Relaxed surfaces of CsBiSn (Cmc21)

Miller indices refer to the conventional cell with roughly a = 7.3 Å, b = 12.3 Å, c = 12.1 Å. A slab's termination, or an adsorbate's site, needn't be the most stable one. Unless it was free, the lattice is the bulk crystal's, which may come from another functional.

A (110) slab (8 Bi, 8 Cs and 8 Sn atoms), relaxed in r2SCAN:
24
Lattice="7.1467 0 0 0 11.7127 0 0 0 27.0229" pbc="T T F"
Cs 3.694 6.319 8.286
Cs 3.436 11.252 8.337
Sn 6.923 9.088 8.47
Bi 1.65 2.848 9.629
Sn 5.826 3.038 9.597
Bi 0.296 5.541 10.316
Bi 6.845 11.426 10.414
Sn 1.356 8.886 10.941
Bi 5.508 8.704 11.083
Sn 0.115 3.126 12.174
Cs 3.588 0.779 12.601
Cs 3.725 5.1 12.58
Cs 0.225 6.636 14.422
Cs 0.089 10.957 14.443
Sn 3.698 8.983 14.849
Bi 5.452 2.848 15.94
Sn 2.457 3.029 16.082
Bi 4.115 5.57 16.609
Bi 3.517 11.397 16.707
Bi 2.164 8.705 17.394
Sn 5.134 8.894 17.426
Sn 4.037 3.231 18.553
Cs 0.119 0.462 18.737
Cs 0.378 5.395 18.686

A (010) slab (8 Bi, 8 Cs and 8 Sn atoms), relaxed in r2SCAN:
24
Lattice="7.3827 0 0 0 11.7127 0 0 0 26.6636" pbc="T T F"
Cs 0 5.463 8.175
Bi 3.691 2.842 8.264
Cs 0 0.521 8.495
Sn 2.247 8.946 9.566
Sn 5.136 8.946 9.566
Bi 3.691 5.558 9.744
Bi 3.691 11.407 10.643
Sn 2.218 3.112 10.855
Sn 5.164 3.112 10.855
Cs 0 6.609 12.204
Bi 3.691 8.725 12.188
Cs 0 10.91 12.527
Cs 3.691 5.053 14.136
Cs 3.691 0.753 14.46
Bi 0 2.869 14.476
Sn 1.473 8.968 15.809
Sn 5.91 8.968 15.809
Bi 0 5.55 16.02
Bi 0 11.414 16.92
Sn 1.444 3.09 17.098
Sn 5.938 3.09 17.098
Cs 3.691 6.377 18.169
Bi 0 8.698 18.399
Cs 3.691 11.32 18.488

A (001) slab (8 Bi, 8 Cs and 8 Sn atoms), relaxed in r2SCAN with the first 6 atoms held:
24
Lattice="7.1467 0 0 -0.4799 12.6433 0 0 0 28.0927" pbc="T T F"
Cs -0.124 4.236 13.63
Cs 3.209 10.558 13.63
Bi 0.203 0.122 14.046
Bi 3.536 6.444 14.046
Cs 3.582 2.161 15.087
Cs -0.231 8.482 15.087
Bi 0.194 0.147 8.417
Cs 3.274 10.559 9.145
Cs -0.122 4.275 9.315
Sn 5.866 0.927 10.934
Bi 1.754 1.009 10.86
Sn -0.245 11.036 10.884
Bi 4.93 7.293 11.462
Sn 3.463 4.679 11.567
Sn 1.937 7.197 11.564
Sn 0.101 1.756 16.742
Bi 5.325 11.828 16.659
Sn 1.124 11.907 16.747
Sn 4.865 5.538 17.445
Bi 1.855 5.452 17.507
Sn 3.358 8.057 17.522
Cs 3.724 2.188 19.127
Cs -0.16 8.503 19.316
Bi 3.387 6.28 19.974

A (112) slab (12 Bi, 12 Cs and 12 Sn atoms), relaxed in r2SCAN with the first 12 atoms held:
36
Lattice="7.1467 0 0 -0.4799 17.2349 0 0 0 28.2395" pbc="T T F"
Cs 3.209 11.245 12.486
Sn 6.567 16.545 12.706
Bi 4.915 7.323 13.083
Sn 1.917 7.345 13.245
Cs 6.898 3.562 13.606
Cs 3.457 1.049 13.948
Bi 5.085 14.541 14.379
Sn 0.936 14.701 14.414
Sn 3.433 5.501 14.953
Cs -0.231 10.712 14.965
Bi 3.536 8.509 15.587
Bi 6.464 16.947 15.753
Sn 3.2 4.082 8.381
Bi 0.969 12.139 8.628
Cs 6.495 16.047 8.556
Sn 5.138 12.232 8.873
Cs 3.077 8.385 9.329
Cs 6.788 5.463 9.691
Sn 4.653 1.995 9.799
Bi 1.665 2.031 9.904
Sn 6.641 10.096 10.216
Cs 3.029 15.314 10.912
Bi -0.303 12.929 11.302
Bi 3.234 4.161 11.437
Cs -0.132 6.63 16.709
Sn 3.321 11.968 16.954
Bi 1.544 2.879 17.383
Sn 5.676 2.804 17.502
Cs 3.125 16.46 18.148
Cs -0.27 13.516 18.288
Bi 1.77 10.007 18.63
Sn 4.784 10.007 18.628
Sn 0.084 0.985 19.21
Cs 3.593 6.017 19.327
Bi 0.088 3.881 19.843
Bi 3.298 12.222 19.976
